Relaxed point defects in Li3InGeSe5 (Pna21)

Each is one defect in a periodic cell, named by the atoms that it adds and removes. Nearby atoms may have rearranged, and its site needn't be the most stable one. Unless it was free, the lattice is the bulk crystal's, which may come from another functional.

Li in place of one Se atom (Ge8In8Li25Se39, charge -2, atomic moments summing to 0.7 μB), loosely relaxed in r2SCAN:
80
Lattice="-7.1865 0 6.682 -7.1865 0 -6.682 0 -20.7201 0" pbc="T T T"
Li -4.956 -2.667 -4.55
Se -5.85 -8.23 -4.359
Se -6.132 -16.443 -4.159
Se -6.249 -12.392 -4.162
Se -9.639 -14.37 -4.102
Se -9.629 -10.495 -4.145
Se -9.307 -6.19 -4.101
Se -9.814 -18.606 -4.044
Se -6.096 -0.415 -3.959
In -4.888 -5.671 -3.651
In -7.712 -3.816 -3.665
Ge -5.142 -18.824 -3.473
Ge -8.454 -12.355 -3.448
Li -8.23 -8.41 -3.404
Li -8.521 -16.553 -3.305
Li -4.95 -14.384 -3.338
Li -4.882 -10.356 -3.336
Li -8.55 -0.09 -3.33
Li -3.785 -0.536 -2.668
Li -13.066 -4.219 -1.128
Se -8.466 -12.396 -1.011
Se -1.301 -12.423 -1.008
Se -4.599 -2.26 -0.965
Se -4.931 -18.815 -0.884
Se -12.156 -18.725 -0.916
Se -12.071 -14.38 -0.87
Se -0.93 -8.235 -0.852
Se -1.361 -16.734 -0.846
Se -4.944 -14.476 -0.77
Se -11.982 -10.236 -0.805
Se -4.74 -10.211 -0.811
Se -8.11 -8.333 -0.833
Se -11.864 -6.414 -0.769
Se -4.823 -6.315 -0.802
Se -8.339 -4.016 -0.823
Se -1.35 -0.242 -0.833
Se -8.523 -16.741 -0.737
Se -1.228 -4.117 -0.664
Se -8.46 -0.183 -0.729
Se -11.792 -2.172 -0.511
In -2.462 -14.542 -0.051
Ge -5.895 -8.301 -0.118
In -6.034 -16.703 0.02
In -13.274 -16.516 -0.029
In -9.622 -14.509 -0.04
Li -13.293 -12.24 -0.008
Li -6.082 -12.217 -0.028
Li -9.549 -10.248 -0.007
Li -2.323 -10.206 -0.013
Ge -13.126 -8.352 -0.038
Li -9.332 -6.272 -0.022
Ge -9.476 -2.139 -0.021
Ge -2.479 -2.129 -0.013
Li -5.986 -0.253 0.011
Li -9.774 -18.914 0.132
Li -2.574 -18.885 0.097
Li -2.376 -6.343 0.084
Li -5.925 -4.177 0.169
Li -13.316 -0.175 0.182
Se -5.86 -8.352 2.328
Se -2.613 -2.088 2.332
Se -9.52 -2.188 2.431
Se -6.262 -12.508 2.499
Se -9.62 -10.575 2.528
Se -9.451 -6.485 2.501
Se -5.927 -20.637 2.582
Se -9.953 -18.929 2.636
Se -9.624 -14.462 2.595
Se -6.058 -16.751 2.661
Se -5.896 -4.096 2.794
Ge -8.46 -12.436 3.241
Ge -4.841 -18.734 3.336
Li -8.64 -16.849 3.274
Li -4.943 -14.495 3.291
Li -4.883 -10.488 3.347
Li -8.223 -8.535 3.321
In -4.536 -6.324 3.266
Li -8.293 -0.029 3.289
In -8.422 -4.38 3.378
Li -4.772 -1.911 3.602

Li in place of one Ge atom (Ge7In8Li25Se40, charge -3), loosely relaxed in r2SCAN:
80
Lattice="-7.1865 0 6.682 -7.1865 0 -6.682 0 -20.7201 0" pbc="T T T"
Se -6.015 -8.314 -4.297
Se -9.513 -2.029 -4.327
Se -6.265 -12.567 -4.217
Se -9.672 -10.62 -4.224
Se -9.636 -6.276 -4.238
Se -6.002 -20.53 -4.138
Se -9.813 -18.616 -4.114
Se -5.962 -4.031 -4.141
Se -5.928 -16.644 -4.027
Se -9.571 -14.454 -4.037
Ge -4.807 -18.69 -3.406
Ge -8.434 -12.369 -3.423
In -8.407 -4.25 -3.357
Li -8.447 -20.647 -3.315
Li -8.447 -16.628 -3.304
Li -4.82 -14.352 -3.252
Li -4.805 -10.518 -3.347
Li -8.476 -8.445 -3.318
Li -4.737 -1.939 -3.336
In -4.807 -6.242 -3.209
Se -12.045 -18.677 -0.952
Se -4.832 -18.708 -0.979
Se -1.109 -12.413 -1.002
Se -8.485 -12.306 -0.992
Se -4.639 -10.541 -0.965
Se -8.207 -8.149 -0.965
Se -8.413 -16.682 -0.761
Se -11.993 -14.399 -0.78
Se -1.032 -8.254 -0.771
Se -1.175 -3.982 -0.775
Se -11.735 -2.077 -0.829
Se -4.563 -2.042 -0.798
Se -8.354 -0.168 -0.787
Se -1.176 -0.135 -0.769
Se -1.287 -16.635 -0.729
Se -4.893 -14.282 -0.721
Se -11.996 -10.16 -0.698
Se -12.079 -6.262 -0.72
Se -4.735 -6.266 -0.729
Se -8.42 -4.091 -0.715
Li -5.891 -8.502 -0.228
Li -2.408 -10.329 -0.115
Li -9.519 -9.969 -0.143
Li -9.587 -6.436 -0.084
Li -2.371 -6.203 -0.097
Ge -9.526 -2.071 -0.086
Ge -2.357 -2.03 -0.07
Li -9.646 -18.846 0.013
Li -2.464 -18.828 0.033
In -13.182 -16.528 0.012
In -5.918 -16.521 -0.04
In -9.51 -14.442 -0.007
In -2.414 -14.366 0.021
Li -13.193 -12.207 0.015
Ge -13.207 -8.284 -0.014
Li -5.815 -4.181 -0.028
Li -13.086 -4.066 0.024
Li -13.111 -0.123 0.007
Li -5.94 -0.1 0.047
Li -6.143 -12 0.088
Se -9.539 -2.031 2.343
Se -9.536 -10.572 2.434
Se -5.952 -8.429 2.368
Se -9.788 -18.615 2.546
Se -9.569 -6.345 2.481
Se -6.004 -20.552 2.583
Se -5.975 -16.682 2.626
Se -9.532 -14.426 2.622
Se -6.162 -12.486 2.563
Se -5.935 -4.071 2.553
Ge -8.369 -12.362 3.248
In -8.395 -4.23 3.248
Ge -4.834 -18.686 3.296
In -4.918 -6.414 3.319
Li -4.713 -1.963 3.318
Li -8.454 -20.655 3.379
Li -8.465 -16.621 3.399
Li -4.86 -14.452 3.364
Li -8.217 -8.48 3.37
Li -4.887 -10.355 3.469

Li in place of one Ge atom (Ge7In8Li25Se40, charge -2, atomic moments summing to 0.6 μB), loosely relaxed in r2SCAN:
80
Lattice="-7.1865 0 6.682 -7.1865 0 -6.682 0 -20.7201 0" pbc="T T T"
Se -9.487 -2.027 -4.358
Se -5.946 -8.29 -4.312
Se -6.335 -12.587 -4.236
Se -9.753 -10.639 -4.244
Se -5.891 -4.025 -4.218
Se -6.002 -20.548 -4.134
Se -9.827 -18.614 -4.13
Se -9.521 -6.306 -4.129
Se -5.979 -16.673 -4.034
Se -9.639 -14.477 -4.031
Ge -4.831 -18.699 -3.396
Ge -8.507 -12.401 -3.442
Li -4.94 -10.527 -3.427
Li -8.379 -8.561 -3.422
In -8.321 -4.184 -3.4
Li -4.685 -1.93 -3.377
Li -8.445 -20.638 -3.324
Li -8.483 -16.641 -3.287
Li -4.906 -14.408 -3.274
In -4.726 -6.203 -3.273
Se -12.038 -18.689 -0.959
Se -4.847 -18.684 -0.966
Se -8.512 -12.384 -1.003
Se -1.385 -12.31 -0.972
Se -5.154 -10.226 -1.017
Se -7.956 -8.616 -1.02
Se -1.294 -16.649 -0.754
Se -12.081 -14.395 -0.767
Se -0.985 -8.177 -0.757
Se -4.644 -6.073 -0.781
Se -8.298 -4.059 -0.755
Se -1.113 -3.972 -0.791
Se -11.68 -2.111 -0.845
Se -4.492 -1.962 -0.843
Se -8.328 -0.184 -0.796
Se -1.111 -0.112 -0.776
Se -8.472 -16.709 -0.744
Se -4.915 -14.357 -0.734
Se -12.005 -10.219 -0.678
Se -11.874 -6.343 -0.678
Li -2.726 -10.121 -0.161
Li -9.231 -6.602 -0.152
Ge -9.483 -2.085 -0.093
Ge -2.294 -2.003 -0.102
Li -9.656 -18.897 0.033
Li -2.47 -18.845 0.024
In -13.199 -16.564 0.011
In -5.997 -16.561 -0.007
In -9.6 -14.478 -0.016
In -2.434 -14.443 0.029
Li -13.388 -12.194 -0.03
Li -9.541 -10.183 -0.009
Ge -13.149 -8.293 -0.02
Li -5.797 -8.073 0.023
Li -2.303 -6.147 -0.005
Li -12.994 -4.135 -0.049
Li -5.743 -4.024 -0.028
Li -13.062 -0.151 0.014
Li -6.158 -12.122 0.084
Li -5.919 -0.084 0.05
Se -9.481 -2.055 2.328
Se -9.482 -6.365 2.436
Se -5.902 -8.38 2.457
Se -6.008 -20.557 2.577
Se -9.814 -18.613 2.556
Se -6.006 -16.686 2.637
Se -9.613 -14.407 2.619
Se -6.256 -12.477 2.608
Se -9.621 -10.508 2.561
Se -5.863 -4.073 2.561
In -8.332 -4.236 3.246
Ge -4.84 -18.695 3.293
Ge -8.47 -12.359 3.281
Li -4.679 -1.933 3.311
Li -8.453 -20.641 3.378
Li -8.509 -16.604 3.382
Li -4.928 -14.451 3.382
Li -8.188 -8.452 3.411
In -4.821 -6.361 3.376
Li -4.924 -10.385 3.499

Li in place of one In atom (Ge8In7Li25Se40, charge -2), loosely relaxed in r2SCAN:
80
Lattice="-7.1865 0 6.682 -7.1865 0 -6.682 0 -20.7201 0" pbc="T T T"
Se -5.939 -8.356 -4.322
Se -9.533 -2.003 -4.327
Se -5.998 -20.548 -4.169
Se -9.822 -18.626 -4.172
Se -6.225 -12.475 -4.172
Se -5.965 -16.692 -4.099
Se -9.564 -14.416 -4.091
Se -9.597 -10.539 -4.145
Se -9.543 -6.326 -4.108
Se -5.95 -4.029 -4.113
Ge -8.425 -12.432 -3.418
Li -8.408 -20.543 -3.342
Ge -4.801 -18.693 -3.35
Li -8.467 -16.66 -3.264
Li -4.835 -10.535 -3.332
Li -8.32 -8.526 -3.326
In -4.83 -6.224 -3.349
In -8.426 -4.115 -3.344
Li -4.735 -1.808 -3.314
Li -4.873 -14.473 -3.245
Se -12.023 -18.73 -0.997
Se -4.892 -18.636 -1.02
Se -8.458 -12.391 -1.004
Se -1.201 -12.386 -1.006
Se -8.307 -16.698 -0.782
Se -1.251 -16.666 -0.797
Se -11.998 -14.398 -0.788
Se -4.886 -14.396 -0.773
Se -11.947 -10.164 -0.808
Se -4.776 -10.17 -0.797
Se -8.165 -8.233 -0.803
Se -0.979 -8.24 -0.798
Se -11.752 -2.136 -0.816
Se -4.579 -2.135 -0.8
Se -8.353 -0.184 -0.799
Se -1.182 -0.191 -0.82
Se -12.013 -6.298 -0.711
Se -4.823 -6.294 -0.714
Se -8.416 -4.058 -0.714
Se -1.231 -4.059 -0.715
Li -9.63 -18.707 -0.051
In -9.505 -14.653 -0.081
In -2.487 -14.505 -0.08
Ge -13.149 -8.339 -0.073
Ge -5.961 -8.333 -0.076
Ge -9.554 -2.003 -0.08
Ge -2.378 -2.01 -0.082
Li -5.869 -20.717 -0.004
Li -2.57 -18.798 -0.041
In -13.159 -16.588 -0.034
Li -5.927 -16.549 -0.017
Li -13.225 -12.288 -0.01
Li -6.042 -12.32 -0.039
Li -9.501 -10.292 0.022
Li -2.317 -10.311 0.005
Li -9.513 -6.268 0.028
Li -2.326 -6.27 0.028
Li -13.112 -4.073 0.027
Li -5.928 -4.078 0.031
Li -13.107 -0.083 0.011
Se -5.947 -8.346 2.359
Se -9.547 -2.001 2.358
Se -5.991 -20.546 2.542
Se -9.814 -18.602 2.487
Se -6.214 -12.472 2.512
Se -9.595 -10.538 2.547
Se -5.964 -16.687 2.555
Se -9.573 -14.407 2.588
Se -9.54 -6.325 2.573
Se -5.95 -4.025 2.573
Ge -4.857 -18.608 3.246
Li -8.414 -20.533 3.308
Li -8.388 -16.648 3.333
Li -4.901 -14.542 3.343
Ge -8.412 -12.431 3.26
Li -4.839 -10.519 3.331
In -4.832 -6.221 3.335
In -8.427 -4.111 3.336
Li -8.321 -8.523 3.361
Li -4.718 -1.808 3.353

Ge in place of one Se atom (Ge9In8Li24Se39, charge -2), loosely relaxed in r2SCAN:
80
Lattice="-7.1865 0 6.682 -7.1865 0 -6.682 0 -20.7201 0" pbc="T T T"
Ge -5.653 -8.772 -4.349
Se -9.504 -2.023 -4.319
Se -6.272 -12.642 -4.185
Se -5.963 -20.572 -4.12
Se -9.804 -18.616 -4.148
Se -6.004 -16.713 -4.07
Se -9.59 -14.459 -4.057
Se -9.552 -10.568 -4.148
Se -9.46 -6.378 -4.148
Se -5.892 -4.034 -4.081
In -4.885 -6.428 -3.471
Ge -4.812 -18.692 -3.409
Li -4.835 -14.534 -3.368
Ge -8.445 -12.444 -3.395
In -8.35 -4.178 -3.382
Li -8.414 -20.619 -3.342
Li -8.482 -16.627 -3.305
Li -8.142 -8.657 -3.295
Li -4.658 -1.914 -3.338
Li -5.047 -10.894 -2.896
Se -12.049 -10.226 -1.192
Se -12.016 -18.698 -0.983
Se -4.839 -18.702 -0.979
Se -8.457 -12.354 -0.96
Se -1.251 -12.323 -1.01
Se -0.951 -8.223 -0.866
Se -8.417 -16.666 -0.769
Se -1.253 -16.651 -0.772
Se -12.014 -14.392 -0.773
Se -4.797 -14.407 -0.834
Se -8.157 -8.261 -0.828
Se -11.963 -6.338 -0.785
Se -11.717 -2.11 -0.783
Se -4.517 -2.103 -0.809
Se -8.338 -0.159 -0.81
Se -1.153 -0.147 -0.773
Se -4.784 -6.323 -0.742
Se -8.375 -4.041 -0.733
Se -1.148 -4.018 -0.712
Se -4.767 -10.21 -0.532
Li -13.264 -12.147 -0.057
Ge -13.095 -8.444 -0.093
Ge -9.507 -2.026 -0.067
Ge -2.32 -2.029 -0.062
Li -9.631 -18.83 0.013
Li -2.458 -18.813 0.004
In -13.161 -16.553 -0.027
In -5.948 -16.538 -0.015
In -2.318 -14.384 -0.016
Li -9.823 -10.154 -0.032
Li -2.238 -10.216 0.013
Ge -5.975 -8.283 -0.033
Li -9.506 -6.291 0.019
Li -2.294 -6.299 -0.022
Li -5.854 -4.128 -0.01
Li -13.088 -0.117 0.026
Li -5.909 -0.125 0.02
In -9.558 -14.477 0.069
Li -6.07 -12.305 0.068
Li -13.007 -4.149 0.065
Se -10.584 -9.769 2.372
Se -6.081 -8.28 2.37
Se -9.462 -1.947 2.355
Se -9.799 -18.567 2.541
Se -6.152 -12.69 2.478
Se -9.521 -6.149 2.54
Se -5.851 -4.004 2.532
Se -5.992 -20.562 2.561
Se -5.973 -16.687 2.621
Se -9.598 -14.347 2.622
Li -4.912 -10.549 2.965
Ge -8.411 -12.092 3.084
Ge -4.82 -18.693 3.269
Li -8.607 -8.381 3.315
In -4.766 -6.253 3.32
In -8.316 -4.092 3.324
Li -8.422 -20.553 3.375
Li -8.508 -16.518 3.356
Li -4.834 -14.504 3.396
Li -4.674 -1.887 3.375

Ge in place of one Se atom (Ge9In8Li24Se39, charge -1, atomic moments summing to 0.6 μB), loosely relaxed in r2SCAN:
80
Lattice="-7.1865 0 6.682 -7.1865 0 -6.682 0 -20.7201 0" pbc="T T T"
Ge -5.49 -8.627 -4.434
Se -9.503 -2.015 -4.312
Se -9.803 -18.608 -4.156
Se -6.243 -12.562 -4.168
Se -5.971 -20.582 -4.127
Se -6.019 -16.73 -4.077
Se -9.522 -10.523 -4.107
Se -9.476 -6.364 -4.127
Se -5.912 -4.087 -4.074
Se -9.588 -14.421 -4.047
Ge -4.814 -18.705 -3.413
Li -4.882 -14.553 -3.359
Ge -8.427 -12.427 -3.377
Li -8.411 -20.6 -3.346
Li -8.492 -16.626 -3.31
Li -8.156 -8.559 -3.324
In -4.805 -6.334 -3.311
In -8.378 -4.157 -3.344
Li -4.671 -1.919 -3.341
Li -4.803 -10.924 -2.935
Se -12.083 -10.306 -1.192
Se -12.012 -18.715 -0.99
Se -4.837 -18.714 -0.985
Se -8.462 -12.372 -0.951
Se -1.288 -12.363 -0.998
Se -8.125 -8.223 -0.851
Se -8.424 -16.689 -0.782
Se -1.259 -16.678 -0.774
Se -12.028 -14.415 -0.793
Se -4.821 -14.417 -0.815
Se -0.999 -8.268 -0.835
Se -11.989 -6.397 -0.766
Se -11.722 -2.137 -0.772
Se -4.515 -2.122 -0.813
Se -8.335 -0.18 -0.821
Se -1.15 -0.161 -0.775
Se -4.76 -6.313 -0.667
Se -8.387 -4.058 -0.706
Se -1.139 -4.019 -0.695
Se -4.754 -10.21 -0.565
Li -9.783 -10.171 -0.188
Ge -13.132 -8.505 -0.179
Li -13.298 -12.242 -0.063
Ge -9.513 -2.025 -0.063
Ge -2.323 -2.028 -0.056
Li -9.631 -18.853 0.006
Li -2.463 -18.834 0.005
In -13.164 -16.585 -0.03
In -5.961 -16.57 -0.012
In -2.345 -14.441 -0.008
Li -6.091 -12.31 0.043
Ge -5.961 -8.296 -0.026
Li -9.519 -6.29 0.039
Li -2.252 -6.271 0.011
Li -5.879 -4.095 0.013
Li -13.086 -0.126 0.024
Li -5.905 -0.132 0.015
In -9.577 -14.52 0.055
Li -2.251 -10.274 0.06
Li -13.009 -4.164 0.068
Se -10.511 -9.555 2.216
Se -6.067 -8.301 2.375
Se -9.478 -1.924 2.36
Se -5.994 -20.551 2.549
Se -9.807 -18.582 2.526
Se -6.269 -12.614 2.467
Se -5.97 -16.679 2.619
Se -9.634 -14.428 2.622
Se -9.505 -6.112 2.568
Se -5.852 -3.994 2.553
Li -4.905 -10.556 2.949
Ge -8.544 -12.174 3.114
Ge -4.815 -18.688 3.264
Li -8.52 -8.301 3.349
In -4.782 -6.24 3.32
Li -8.415 -20.538 3.378
Li -8.491 -16.574 3.359
Li -4.884 -14.445 3.362
In -8.316 -4.022 3.353
Li -4.673 -1.853 3.391

Ge in place of one Li atom (Ge9In8Li23Se40, charge +3), loosely relaxed in r2SCAN:
80
Lattice="-7.1865 0 6.682 -7.1865 0 -6.682 0 -20.7201 0" pbc="T T T"
Se -5.959 -8.373 -4.354
Se -5.96 -20.55 -4.258
Se -9.503 -2.08 -4.304
Se -6.23 -12.512 -4.217
Se -9.626 -10.578 -4.185
Se -9.826 -18.65 -4.098
Se -9.566 -14.433 -4.077
Se -9.554 -6.399 -4.143
Se -5.943 -4.063 -4.052
Se -6.006 -16.639 -4.026
Li -8.524 -20.668 -3.371
Ge -4.737 -18.539 -3.446
Ge -8.414 -12.396 -3.449
Li -4.864 -10.511 -3.363
In -8.406 -4.284 -3.356
Li -4.658 -2.014 -3.378
Li -8.533 -16.587 -3.283
Li -4.839 -14.36 -3.309
Li -8.312 -8.581 -3.343
In -4.822 -6.32 -3.314
Se -4.869 -18.746 -1.066
Se -1.219 -12.351 -1.016
Se -8.42 -12.344 -1.023
Se -12.066 -18.743 -0.912
Se -8.155 -8.192 -0.856
Se -4.389 -1.952 -0.864
Se -8.453 -16.671 -0.776
Se -1.276 -16.67 -0.784
Se -11.978 -14.427 -0.848
Se -4.845 -14.369 -0.786
Se -11.932 -10.128 -0.844
Se -4.753 -10.116 -0.848
Se -0.967 -8.215 -0.849
Se -8.323 -0.123 -0.838
Se -12.004 -6.277 -0.734
Se -4.836 -6.255 -0.706
Se -1.159 -4.101 -0.742
Se -8.596 -4.009 -0.708
Se -11.858 -1.924 -0.722
Se -0.992 -0.159 -0.716
In -5.985 -16.533 -0.074
Ge -13.157 -8.321 -0.094
Ge -5.973 -8.309 -0.089
Ge -13.076 -20.716 0.03
Li -9.564 -18.797 0.02
Li -2.497 -18.724 0.047
In -13.251 -16.414 0.044
In -9.52 -14.422 0.014
In -2.379 -14.406 -0.004
Li -13.217 -12.18 -0.039
Li -6.062 -12.136 -0.002
Li -9.509 -10.203 -0.014
Li -2.327 -10.218 -0.015
Li -2.367 -6.341 0.009
Li -5.918 -4.032 -0.037
Ge -2.269 -2.181 0.007
Ge -9.464 -1.931 0.005
Li -5.905 -0.118 0.045
Li -9.571 -6.362 0.05
Li -13.126 -4.182 0.122
Se -5.974 -8.376 2.331
Se -9.493 -1.982 2.384
Se -9.752 -18.59 2.518
Se -6.224 -12.51 2.493
Se -9.624 -10.569 2.501
Se -5.914 -4.045 2.535
Se -6.036 -20.628 2.566
Se -5.969 -16.73 2.596
Se -9.573 -14.42 2.619
Se -9.551 -6.364 2.562
Ge -4.866 -18.744 3.144
Ge -8.411 -12.385 3.241
Li -8.421 -20.574 3.336
Li -4.854 -14.436 3.296
Li -4.859 -10.506 3.326
Li -8.318 -8.566 3.344
In -4.835 -6.304 3.327
In -8.372 -4.229 3.259
Li -4.737 -1.935 3.275
Li -8.443 -16.551 3.362

Ge in place of one Li atom (Ge9In8Li23Se40, charge +1), relaxed in r2SCAN:
80
Lattice="-7.1865 0 6.682 -7.1865 0 -6.682 0 -20.7201 0" pbc="T T T"
Se -5.954 -20.508 -4.371
Se -5.95 -8.363 -4.345
Se -9.557 -2.063 -4.312
Se -9.769 -18.624 -4.23
Se -6.216 -12.496 -4.184
Se -9.609 -10.567 -4.165
Se -5.974 -16.625 -4.055
Se -9.552 -14.427 -4.069
Se -9.56 -6.373 -4.138
Se -5.962 -4.052 -4.109
Ge -4.81 -18.634 -3.485
Li -8.417 -20.64 -3.401
Ge -8.405 -12.398 -3.428
Li -8.313 -8.535 -3.352
In -8.423 -4.215 -3.357
Li -8.478 -16.637 -3.318
Li -4.837 -14.408 -3.324
Li -4.856 -10.496 -3.347
In -4.833 -6.26 -3.345
Li -4.756 -1.896 -3.337
Se -4.981 -18.792 -1.063
Se -11.673 -18.338 -0.991
Se -8.399 -12.356 -1.006
Se -1.219 -12.356 -1.008
Se -1.205 -16.684 -0.791
Se -8.391 -16.647 -0.779
Se -4.783 -14.384 -0.804
Se -11.999 -14.274 -0.799
Se -4.75 -10.171 -0.824
Se -11.922 -10.136 -0.832
Se -8.146 -8.24 -0.845
Se -0.961 -8.246 -0.834
Se -11.723 -2.168 -0.787
Se -4.714 -2.132 -0.774
Se -8.29 -0.248 -0.824
Se -1.409 -0.232 -0.797
Se -12.018 -6.283 -0.728
Se -4.808 -6.312 -0.721
Se -8.458 -4.13 -0.717
Se -1.287 -4.069 -0.723
Ge -13.096 -20.645 -0.377
Li -2.592 -18.794 -0.074
In -5.924 -16.552 -0.074
Ge -13.141 -8.321 -0.087
Ge -5.956 -8.34 -0.092
In -13.15 -16.412 0.01
In -9.536 -14.453 -0.01
In -2.327 -14.468 -0.009
Li -6.035 -12.215 -0.014
Li -13.238 -12.135 0.004
Li -9.5 -10.234 -0.003
Li -2.326 -10.237 -0.002
Li -9.548 -6.347 0.025
Li -2.328 -6.319 0.009
Li -5.981 -4.16 0.023
Ge -9.483 -2.075 -0.043
Ge -2.52 -2.134 -0.038
Li -9.401 -18.85 0.084
Li -13.177 -4.135 0.052
Li -5.964 -0.171 0.268
Se -5.958 -8.371 2.335
Se -9.533 -2.018 2.365
Se -6.216 -12.478 2.494
Se -9.615 -10.55 2.519
Se -9.774 -18.552 2.57
Se -5.924 -16.648 2.575
Se -9.553 -14.408 2.612
Se -9.555 -6.353 2.554
Se -5.959 -4.046 2.573
Se -5.999 -20.506 2.857
Ge -8.406 -12.38 3.245
Ge -4.734 -18.591 3.287
Li -4.854 -14.411 3.344
Li -4.849 -10.491 3.333
Li -8.317 -8.522 3.339
In -4.837 -6.261 3.328
In -8.424 -4.183 3.323
Li -8.525 -20.594 3.373
Li -8.408 -16.563 3.361
Li -4.707 -1.941 3.361

Ge in place of one In atom (Ge9In7Li24Se40, charge -1), relaxed in r2SCAN:
80
Lattice="-7.1865 0 6.682 -7.1865 0 -6.682 0 -20.7201 0" pbc="T T T"
Se -9.549 -1.992 -4.364
Se -5.952 -16.718 -4.347
Se -5.949 -8.354 -4.322
Se -6.026 -20.602 -4.242
Se -9.867 -18.51 -4.183
Se -6.213 -12.492 -4.106
Se -9.599 -10.547 -4.125
Se -9.551 -6.31 -4.121
Se -5.953 -4.026 -4.131
Se -9.557 -14.415 -4.029
Ge -4.834 -18.695 -3.615
Li -8.451 -20.514 -3.445
Li -8.334 -16.63 -3.359
Li -4.924 -14.58 -3.358
Ge -8.415 -12.408 -3.378
In -4.836 -6.222 -3.356
In -8.429 -4.107 -3.361
Li -4.85 -10.508 -3.307
Li -8.329 -8.499 -3.324
Li -4.735 -1.831 -3.336
Se -4.922 -18.612 -1.234
Se -1.229 -12.42 -0.952
Se -8.431 -12.347 -0.957
Se -11.876 -18.853 -0.897
Se -11.742 -2.162 -0.897
Se -8.317 -0.227 -0.899
Se -8.159 -16.611 -0.796
Se -4.897 -14.468 -0.805
Se -11.961 -10.171 -0.788
Se -4.767 -10.179 -0.774
Se -8.167 -8.25 -0.798
Se -0.987 -8.246 -0.798
Se -1.242 -4.041 -0.755
Se -4.6 -2.096 -0.815
Se -1.224 -0.16 -0.839
Se -1.378 -16.728 -0.689
Se -11.915 -14.331 -0.68
Se -12.02 -6.297 -0.719
Se -4.825 -6.307 -0.723
Se -8.415 -4.065 -0.734
In -13.155 -16.616 -0.421
Li -5.877 -20.697 -0.055
Li -9.453 -18.768 -0.087
Ge -13.158 -8.33 -0.071
Ge -5.966 -8.336 -0.065
Ge -9.555 -2.016 -0.129
Ge -2.393 -2.012 -0.111
Li -13.146 -0.172 -0.05
Li -2.653 -18.876 -0.026
In -9.448 -14.556 0.025
In -2.458 -14.518 0.008
Li -6.048 -12.297 -0.003
Li -2.317 -10.288 0.025
Li -9.518 -6.274 0.014
Li -2.325 -6.262 0.015
Li -13.116 -4.071 0.01
Li -5.925 -4.075 0
Li -13.228 -12.25 0.063
Li -9.528 -10.263 0.058
Ge -5.797 -16.659 0.186
Se -9.555 -1.991 2.307
Se -9.784 -18.645 2.408
Se -5.948 -8.338 2.365
Se -6.009 -20.44 2.489
Se -6.218 -12.478 2.545
Se -5.964 -4.012 2.541
Se -9.603 -10.567 2.585
Se -9.551 -6.327 2.559
Se -9.557 -14.436 2.662
Li -8.427 -20.574 3.302
Se -6.046 -16.606 3.271
Ge -8.412 -12.436 3.305
In -4.835 -6.198 3.327
In -8.44 -4.11 3.293
Li -4.751 -1.78 3.274
Ge -4.827 -18.634 3.397
Li -4.849 -10.492 3.356
Li -8.323 -8.513 3.362
Li -8.583 -16.719 3.469
Li -4.818 -14.394 3.475

In in place of one Se atom (Ge8In9Li24Se39, charge +1), loosely relaxed in r2SCAN:
80
Lattice="-7.1865 0 6.682 -7.1865 0 -6.682 0 -20.7201 0" pbc="T T T"
Se -6.011 -8.336 -4.279
Se -9.626 -1.997 -4.323
Se -6.084 -20.595 -4.167
Se -9.856 -18.66 -4.182
Se -6.135 -16.717 -4.057
Se -9.585 -10.515 -4.055
Se -9.593 -6.31 -4.105
Se -6.039 -3.994 -4.132
Se -9.552 -14.379 -4.047
Ge -8.102 -12.332 -3.581
Ge -4.961 -18.735 -3.414
Li -8.503 -20.634 -3.301
Li -8.627 -16.644 -3.338
Li -8.39 -8.462 -3.3
In -4.919 -6.141 -3.33
In -8.5 -4.105 -3.332
Li -4.77 -1.879 -3.312
Li -4.196 -15.519 -3.024
Li -4.264 -9.676 -3.032
Se -12.054 -18.724 -0.998
Se -4.903 -18.749 -0.99
Se -8.3 -12.403 -1.016
Se -4.849 -14.44 -0.862
Se -1.389 -12.34 -0.949
Se -8.462 -16.764 -0.783
Se -1.273 -16.674 -0.815
Se -0.982 -8.277 -0.815
Se -8.168 -8.172 -0.784
Se -11.803 -2.155 -0.824
Se -4.626 -2.138 -0.807
Se -8.429 -0.183 -0.776
Se -1.235 -0.201 -0.826
Se -4.814 -10.195 -0.716
Se -12.009 -6.361 -0.699
Se -4.814 -6.31 -0.697
Se -1.272 -4.055 -0.7
Se -8.446 -4.047 -0.705
Se -12.008 -14.407 -0.641
Se -11.97 -10.259 -0.629
Li -9.399 -10.289 -0.19
In -9.428 -14.486 -0.139
Ge -9.616 -2.039 -0.066
Ge -2.432 -2.033 -0.066
Li -9.722 -18.885 0.047
Li -2.504 -18.873 -0.023
In -13.199 -16.643 0.002
In -6.001 -16.61 -0.008
Ge -13.181 -8.339 -0.023
Ge -5.986 -8.3 -0.031
Li -2.322 -6.283 0.038
Li -13.146 -4.118 0.015
Li -5.955 -4.098 0.049
Li -13.177 -0.152 -0.029
Li -6.001 -0.156 0.035
In -2.427 -14.545 0.084
Li -6.031 -12.287 0.145
Li -9.531 -6.239 0.073
Li -2.397 -10.16 0.177
In -12.197 -12.309 1.85
Se -9.498 -10.549 2.408
Se -5.964 -8.33 2.391
Se -9.601 -1.997 2.361
Se -6.122 -20.501 2.549
Se -9.952 -18.475 2.537
Se -9.421 -14.424 2.535
Se -5.934 -16.633 2.619
Se -9.63 -6.314 2.602
Se -6.021 -4.02 2.584
Se -6.162 -12.421 2.746
Ge -4.857 -18.703 3.25
Li -8.569 -20.534 3.336
Ge -8.43 -12.403 3.332
Li -8.294 -8.416 3.333
In -4.865 -6.181 3.343
Li -4.812 -1.833 3.348
Li -8.36 -16.668 3.351
Li -4.78 -14.481 3.419
Li -4.727 -10.34 3.416
In -8.483 -4.114 3.362
Li -6.092 -12.287 5.311
